Relaxed crystal structures

KTm2Cu3Se5 (Cmcm), relaxed in r2SCAN+rVV10:
{"group": "Cmcm", "cell": {"a": 4.041, "b": 14.161, "c": 16.639}, "sites": [["K", "4c", 0, 0.0601, 0.25], ["Tm", "8f", 0, 0.1928, 0.5937], ["Cu", "4c", 0, 0.3397, 0.25], ["Cu", "8f", 0, 0.4162, 0.5282], ["Se", "4c", 0, 0.7467, 0.25], ["Se", "8f", 0, 0.1653, 0.0716], ["Se", "8f", 0, 0.4405, 0.1205]]}

RbDy2Ag3Te5 (Cmcm), relaxed in r2SCAN+rVV10:
{"group": "Cmcm", "cell": {"a": 4.519, "b": 15.975, "c": 18.305}, "sites": [["Rb", "4c", 0, 0.0563, 0.25], ["Ag", "4c", 0, 0.3351, 0.25], ["Ag", "8f", 0, 0.416, 0.5296], ["Dy", "8f", 0, 0.1912, 0.5949], ["Te", "4c", 0, 0.7364, 0.25], ["Te", "8f", 0, 0.1754, 0.0724], ["Te", "8f", 0, 0.4388, 0.1232]]}

CsDy2Cu3S5 (Cmcm), relaxed in r2SCAN+rVV10:
{"group": "Cmcm", "cell": {"a": 3.926, "b": 13.927, "c": 16.68}, "sites": [["Cs", "4c", 0, 0.0632, 0.25], ["Dy", "8f", 0, 0.1929, 0.5921], ["Cu", "4c", 0, 0.3442, 0.25], ["Cu", "8f", 0, 0.4167, 0.5358], ["S", "4c", 0, 0.7681, 0.25], ["S", "8f", 0, 0.1678, 0.0683], ["S", "8f", 0, 0.4383, 0.1091]]}

KDy2Cu3S5 (Cmcm), relaxed in r2SCAN+rVV10:
{"group": "Cmcm", "cell": {"a": 3.909, "b": 13.655, "c": 16.237}, "sites": [["K", "4c", 0, 0.0663, 0.25], ["Dy", "8f", 0, 0.1925, 0.5939], ["Cu", "4c", 0, 0.3456, 0.25], ["Cu", "8f", 0, 0.4173, 0.5369], ["S", "4c", 0, 0.7547, 0.25], ["S", "8f", 0, 0.1645, 0.0702], ["S", "8f", 0, 0.4402, 0.1183]]}

CsLu2Cu3Se5 (Cmcm), relaxed in r2SCAN+rVV10:
{"group": "Cmcm", "cell": {"a": 4.042, "b": 14.477, "c": 16.991}, "sites": [["Cs", "4c", 0, 0.0606, 0.25], ["Lu", "8f", 0, 0.1936, 0.5923], ["Cu", "4c", 0, 0.3456, 0.25], ["Cu", "8f", 0, 0.4189, 0.5327], ["Se", "4c", 0, 0.7604, 0.25], ["Se", "8f", 0, 0.1691, 0.0692], ["Se", "8f", 0, 0.4365, 0.1132]]}

KTm2Ag3Se5 (Cmcm), relaxed in r2SCAN+rVV10:
{"group": "Cmcm", "cell": {"a": 4.211, "b": 15.105, "c": 17.009}, "sites": [["K", "4c", 0, 0.0592, 0.25], ["Tm", "8f", 0, 0.1942, 0.597], ["Ag", "4c", 0, 0.3334, 0.25], ["Ag", "8f", 0, 0.4187, 0.5408], ["Se", "4c", 0, 0.732, 0.25], ["Se", "8f", 0, 0.1812, 0.0692], ["Se", "8f", 0, 0.4311, 0.1213]]}

RbHo2Cu3S5 (Cmcm), relaxed in r2SCAN+rVV10:
{"group": "Cmcm", "cell": {"a": 3.903, "b": 13.76, "c": 16.328}, "sites": [["Rb", "4c", 0, 0.0648, 0.25], ["Ho", "8f", 0, 0.193, 0.5933], ["Cu", "4c", 0, 0.3464, 0.25], ["Cu", "8f", 0, 0.4173, 0.5366], ["S", "4c", 0, 0.7603, 0.25], ["S", "8f", 0, 0.1665, 0.0694], ["S", "8f", 0, 0.4387, 0.1147]]}

RbEr2Cu3Se5 (Cmcm), relaxed in r2SCAN+rVV10:
{"group": "Cmcm", "cell": {"a": 4.058, "b": 14.306, "c": 16.859}, "sites": [["Rb", "4c", 0, 0.0603, 0.25], ["Er", "8f", 0, 0.193, 0.5929], ["Cu", "4c", 0, 0.3421, 0.25], ["Cu", "8f", 0, 0.4169, 0.5296], ["Se", "4c", 0, 0.753, 0.25], ["Se", "8f", 0, 0.166, 0.0709], ["Se", "8f", 0, 0.4396, 0.1174]]}

CsPr2Ag3Te5 (Cmcm), relaxed in r2SCAN+rVV10:
{"group": "Cmcm", "cell": {"a": 4.633, "b": 16.144, "c": 18.944}, "sites": [["Cs", "4c", 0, 0.0584, 0.25], ["Ag", "4c", 0, 0.3395, 0.25], ["Ag", "8f", 0, 0.4144, 0.5269], ["Pr", "8f", 0, 0.1909, 0.5934], ["Te", "4c", 0, 0.7442, 0.25], ["Te", "8f", 0, 0.17, 0.0732], ["Te", "8f", 0, 0.4419, 0.1212]]}

CsDy2Ag3Te5 (Cmcm), relaxed in r2SCAN+rVV10:
{"group": "Cmcm", "cell": {"a": 4.521, "b": 16.207, "c": 18.476}, "sites": [["Cs", "4c", 0, 0.0567, 0.25], ["Ag", "4c", 0, 0.3405, 0.25], ["Ag", "8f", 0, 0.4179, 0.5334], ["Dy", "8f", 0, 0.1925, 0.5943], ["Te", "4c", 0, 0.7432, 0.25], ["Te", "8f", 0, 0.1765, 0.0715], ["Te", "8f", 0, 0.4356, 0.1193]]}

CsTb2Ag3Se5 (Cmcm), relaxed in r2SCAN+rVV10:
{"group": "Cmcm", "cell": {"a": 4.266, "b": 15.398, "c": 17.423}, "sites": [["Cs", "4c", 0, 0.0605, 0.25], ["Ag", "4c", 0, 0.3434, 0.25], ["Ag", "8f", 0, 0.4178, 0.5405], ["Tb", "8f", 0, 0.1932, 0.5954], ["Se", "4c", 0, 0.7458, 0.25], ["Se", "8f", 0, 0.1807, 0.0698], ["Se", "8f", 0, 0.4316, 0.1168]]}

RbSm2Ag3Se5 (Cmcm), relaxed in r2SCAN+rVV10:
{"group": "Cmcm", "cell": {"a": 4.321, "b": 15.173, "c": 17.437}, "sites": [["Rb", "4c", 0, 0.0619, 0.25], ["Ag", "4c", 0, 0.3377, 0.25], ["Ag", "8f", 0, 0.4149, 0.5351], ["Sm", "8f", 0, 0.1911, 0.5957], ["Se", "4c", 0, 0.7395, 0.25], ["Se", "8f", 0, 0.1774, 0.0715], ["Se", "8f", 0, 0.4369, 0.1214]]}
